Relaxed surfaces of LiO7AgK2P2 (C2221)

Miller indices refer to the conventional cell with roughly a = 9.6 Å, b = 5.8 Å, c = 12.9 Å. A slab's termination, or an adsorbate's site, needn't be the most stable one. Unless it was free, the lattice is the bulk crystal's, which may come from another functional.

A (101) slab (6 Ag, 12 K, 6 Li, 42 O and 12 P atoms), relaxed in r2SCAN with the first 34 atoms held:
78
Lattice="5.82 0 0 0 16.0357 0 0 0 27.3894" pbc="T T F"
O 3.15 2.47 11.57
K 3.627 7.521 11.594
Li 0 5.361 11.739
O 0.882 3.613 11.763
O 3.792 15.039 11.837
Li 2.91 13.291 11.861
O 0.24 0.146 12.03
K 0.717 11.131 12.005
O 3.867 11.633 12.327
P 2.185 3.223 12.456
O 2.91 4.657 12.725
O 2.67 9.487 12.974
K 5.103 2.091 13.439
O 4.938 5.908 13.399
P 3.635 10.571 13.396
O 1.953 13.392 13.58
Ag 0.801 7.975 13.695
Ag 2.109 15.993 13.695
O 1.953 2.559 13.809
P 3.635 5.38 13.994
O 4.938 10.043 13.99
K 5.103 13.86 13.951
O 2.67 6.464 14.415
O 2.91 11.294 14.664
P 2.185 12.728 14.933
O 3.867 4.318 15.063
K 0.717 4.82 15.384
O 0.24 15.805 15.359
Li 2.91 2.66 15.528
O 3.792 0.912 15.553
O 0.882 12.338 15.626
Li 0 10.59 15.651
K 3.627 8.43 15.795
O 3.15 13.48 15.82
O 4.141 6.021 7.918
K 3.879 14.161 8.203
O 5.6 3.967 8.399
Li 3.692 7.744 8.471
O 1.31 14.635 8.586
O 0.01 12.494 8.702
P 5.107 5.336 8.849
O 0.665 6.24 8.906
Ag 5.656 10.463 9.005
K 2.331 4.181 9.05
O 2.098 8.234 9.328
O 5.358 8.427 9.38
P 0.894 13.493 9.473
P 0.805 7.606 9.771
O 4.766 0.261 9.851
Ag 5.127 2.538 10.136
K 2.093 0.563 10.152
O 4.574 5.29 10.278
O 2.008 12.838 10.25
O 5.688 14.069 10.628
P 5.057 15.491 11.118
O 0.764 7.206 11.238
O 0.764 8.744 16.151
P 5.057 0.46 16.271
O 5.688 1.882 16.761
O 2.008 3.113 17.139
O 4.574 10.661 17.111
K 2.093 15.388 17.238
Ag 5.127 13.413 17.253
O 4.766 15.69 17.539
P 0.805 8.345 17.618
P 0.894 2.458 17.916
O 5.358 7.524 18.01
O 2.098 7.717 18.061
K 2.331 11.77 18.339
Ag 5.656 5.488 18.385
O 0.665 9.711 18.483
P 5.107 10.615 18.54
O 0.01 3.457 18.687
O 1.31 1.316 18.804
Li 3.692 8.207 18.918
O 5.6 11.984 18.99
K 3.879 1.79 19.187
O 4.141 9.93 19.471
